Relaxed structures: Fm-3m TiN(100) on Pmmn Cu3Sn(001)

8 cells of TiN(100) on 3 of Cu3Sn(001), with [001] along [100]; the film is strained by +1.2% and −3.3% in the plane and +0.6% along its normal. The learned potential PET-MAD placed the film on the substrate, for up to three pairs of terminations. DFT then relaxed up to 6 Å on each side of the interface, with the rest of the substrate held and the rest of the film rigid, and the same atoms of each slab alone.

The interface (54 Cu, 48 N, 18 Sn and 48 Ti atoms), relaxed in r2SCAN+rVV10:
168
Lattice="4.282 0 0 0 16.3784 0 0 0 40.32" pbc="T T F"
Sn 2.14 0.001 7.238
Sn 2.14 5.46 7.238
Sn 2.14 10.92 7.238
Cu 2.141 2.728 7.641
Cu 2.141 8.188 7.641
Cu 2.141 13.647 7.641
Cu 0.002 1.388 8.161
Cu 0 4.071 8.164
Cu 0.002 6.847 8.161
Cu 0 9.53 8.164
Cu 0.002 12.307 8.161
Cu 0 14.99 8.164
Cu 2.141 1.312 9.685
Cu 2.141 4.147 9.684
Cu 2.141 6.771 9.685
Cu 2.141 9.606 9.684
Cu 2.141 12.231 9.685
Cu 2.141 15.066 9.684
Cu 4.281 0.001 10.306
Cu 4.281 5.46 10.306
Cu 4.281 10.92 10.306
Sn 0.002 2.73 10.54
Sn 0.002 8.189 10.54
Sn 0.002 13.649 10.54
Sn 2.141 0 12.043
Sn 2.141 5.46 12.043
Sn 2.141 10.919 12.043
Cu 2.141 2.73 12.229
Cu 2.141 8.189 12.229
Cu 2.141 13.649 12.229
Cu 0 1.378 12.922
Cu 0 4.081 12.922
Cu 0 6.838 12.922
Cu 0 9.541 12.922
Cu 0 12.297 12.922
Cu 0 15 12.922
Cu 2.141 1.351 14.407
Cu 2.141 4.108 14.407
Cu 2.141 6.811 14.407
Cu 2.141 9.568 14.407
Cu 2.141 12.27 14.407
Cu 2.141 15.027 14.407
Cu 0 5.481 15.078
Cu 4.281 10.919 15.085
Cu 0 16.356 15.078
Sn 0 2.729 15.217
Sn 0 8.21 15.309
Sn 0 13.629 15.311
Sn 2.14 5.481 16.811
Sn 2.139 10.919 16.755
Sn 2.14 16.356 16.809
Cu 2.14 2.729 16.928
Cu 2.14 8.227 17.17
Cu 2.14 13.611 17.18
Cu 4.281 1.413 17.527
Cu 4.281 4.043 17.527
Cu 4.281 6.824 17.576
Cu 4.281 15.018 17.578
Cu 4.28 9.642 17.709
Cu 4.28 12.194 17.708
Cu 2.137 1.385 19.182
Cu 2.137 4.075 19.182
Cu 2.136 6.684 19.248
Cu 2.137 9.704 19.279
Cu 2.137 12.127 19.281
Cu 2.137 15.159 19.251
Cu 4.277 5.386 19.647
Cu 4.277 0.075 19.652
Sn 4.277 8.107 19.818
Sn 4.277 13.729 19.814
Sn 4.277 2.731 19.943
Cu 4.278 10.919 20.188
N 4.275 10.925 22.332
N 4.274 2.736 22.433
Ti 2.133 6.824 22.431
Ti 2.134 10.925 22.388
Ti 2.133 15.027 22.429
N 2.133 0.692 22.46
Ti 4.274 0.667 22.482
Ti 2.133 2.736 22.489
N 2.133 4.781 22.46
Ti 4.274 4.805 22.482
N 4.274 6.817 22.477
N 2.134 8.88 22.474
Ti 4.274 8.881 22.489
N 2.134 12.97 22.473
Ti 4.274 12.97 22.49
N 4.274 15.034 22.476
N 4.274 0.685 24.524
N 2.133 2.736 24.52
N 4.274 4.787 24.524
N 2.133 6.833 24.505
N 4.274 8.878 24.542
N 2.133 10.925 24.49
N 4.274 12.972 24.542
N 2.133 15.018 24.504
Ti 2.133 0.684 24.577
Ti 4.274 2.736 24.572
Ti 2.133 4.789 24.577
Ti 4.274 6.834 24.561
Ti 2.133 8.885 24.564
Ti 4.274 10.925 24.554
Ti 2.133 12.966 24.564
Ti 4.274 15.016 24.561
Ti 2.133 2.736 26.646
N 2.134 0.689 26.693
Ti 4.275 0.69 26.655
N 4.274 2.736 26.689
N 2.134 4.784 26.694
Ti 4.274 4.782 26.655
Ti 2.133 6.832 26.655
N 4.274 6.832 26.694
N 2.134 8.88 26.687
Ti 4.275 8.878 26.654
Ti 2.134 10.926 26.652
N 4.275 10.926 26.679
N 2.134 12.971 26.686
Ti 4.275 12.973 26.654
Ti 2.134 15.02 26.654
N 4.275 15.019 26.694
Ti 2.133 0.69 28.805
N 4.276 0.689 28.772
N 2.135 2.736 28.772
Ti 4.274 2.737 28.805
Ti 2.133 4.784 28.805
N 4.276 4.783 28.772
N 2.135 6.831 28.772
Ti 4.274 6.832 28.805
Ti 2.133 8.879 28.805
N 4.276 8.878 28.772
N 2.135 10.925 28.772
Ti 4.274 10.926 28.805
Ti 2.133 12.973 28.805
N 4.276 12.973 28.772
N 2.135 15.02 28.772
Ti 4.274 15.021 28.805
N 2.133 0.687 30.912
Ti 4.273 0.687 30.89
Ti 2.132 2.735 30.89
N 4.274 2.734 30.912
N 2.133 4.782 30.912
Ti 4.273 4.782 30.89
Ti 2.132 6.829 30.89
N 4.274 6.829 30.912
N 2.133 8.876 30.912
Ti 4.273 8.877 30.89
Ti 2.132 10.924 30.89
N 4.274 10.924 30.912
N 2.133 12.971 30.912
Ti 4.273 12.971 30.89
Ti 2.132 15.018 30.89
N 4.274 15.018 30.912
Ti 2.134 0.687 32.904
Ti 4.275 2.734 32.904
Ti 2.134 4.782 32.904
Ti 4.275 6.829 32.904
Ti 2.134 8.876 32.904
Ti 4.275 10.923 32.904
Ti 2.134 12.971 32.904
Ti 4.275 15.018 32.904
N 4.276 0.689 33.102
N 2.135 2.736 33.102
N 4.276 4.783 33.102
N 2.135 6.83 33.102
N 4.276 8.878 33.102
N 2.135 10.925 33.102
N 4.276 12.972 33.102
N 2.135 15.02 33.102

The strained slab of Fm-3m TiN(100) alone (48 N and 48 Ti atoms), relaxed in r2SCAN+rVV10:
96
Lattice="4.282 0 0 0 16.3784 0 0 0 24" pbc="T T F"
N 2.133 0.691 6.657
N 4.274 2.738 6.657
N 2.133 4.785 6.657
N 4.274 6.832 6.657
N 2.133 8.88 6.657
N 4.274 10.927 6.657
N 2.133 12.974 6.657
N 4.274 15.022 6.657
Ti 4.274 0.691 6.837
Ti 2.133 2.738 6.837
Ti 4.274 4.785 6.837
Ti 2.133 6.832 6.837
Ti 4.274 8.88 6.837
Ti 2.133 10.927 6.837
Ti 4.274 12.974 6.837
Ti 2.133 15.022 6.837
N 4.274 0.691 8.814
N 2.133 2.738 8.814
N 4.274 4.785 8.814
N 2.133 6.832 8.814
N 4.274 8.88 8.814
N 2.133 10.927 8.814
N 4.274 12.974 8.814
N 2.133 15.022 8.814
Ti 2.133 0.691 8.868
Ti 4.274 2.738 8.868
Ti 2.133 4.785 8.868
Ti 4.274 6.832 8.868
Ti 2.133 8.88 8.868
Ti 4.274 10.927 8.868
Ti 2.133 12.974 8.868
Ti 4.274 15.022 8.868
Ti 4.274 0.691 10.914
Ti 2.133 2.738 10.914
Ti 4.274 4.785 10.914
Ti 2.133 6.832 10.914
Ti 4.274 8.88 10.914
Ti 2.133 10.927 10.914
Ti 4.274 12.974 10.914
Ti 2.133 15.022 10.914
N 2.133 0.691 10.974
N 4.274 2.738 10.974
N 2.133 4.785 10.973
N 4.274 6.833 10.973
N 2.133 8.88 10.974
N 4.274 10.927 10.973
N 2.133 12.974 10.973
N 4.274 15.022 10.973
N 4.275 0.69 13.048
N 2.134 2.737 13.048
N 4.275 4.785 13.048
N 2.134 6.832 13.048
N 4.275 8.879 13.048
N 2.134 10.926 13.048
N 4.275 12.974 13.048
N 2.134 15.021 13.048
Ti 2.133 0.691 13.081
Ti 4.274 2.738 13.081
Ti 2.133 4.785 13.081
Ti 4.274 6.833 13.081
Ti 2.133 8.88 13.081
Ti 4.274 10.927 13.081
Ti 2.133 12.975 13.081
Ti 4.274 15.022 13.081
N 2.133 0.688 15.188
Ti 4.272 0.689 15.165
Ti 2.131 2.736 15.165
N 4.274 2.736 15.188
N 2.133 4.783 15.188
Ti 4.272 4.783 15.165
Ti 2.131 6.83 15.165
N 4.274 6.83 15.188
N 2.133 8.877 15.188
Ti 4.272 8.878 15.165
Ti 2.131 10.925 15.165
N 4.274 10.925 15.188
N 2.133 12.972 15.188
Ti 4.272 12.972 15.165
Ti 2.131 15.02 15.165
N 4.274 15.019 15.188
Ti 2.134 0.688 17.179
Ti 4.275 2.736 17.179
Ti 2.134 4.783 17.179
Ti 4.275 6.83 17.179
Ti 2.134 8.877 17.179
Ti 4.275 10.925 17.179
Ti 2.134 12.972 17.179
Ti 4.275 15.019 17.179
N 4.275 0.69 17.377
N 2.134 2.737 17.377
N 4.275 4.784 17.377
N 2.134 6.832 17.377
N 4.275 8.879 17.377
N 2.134 10.926 17.377
N 4.275 12.973 17.377
N 2.134 15.021 17.377
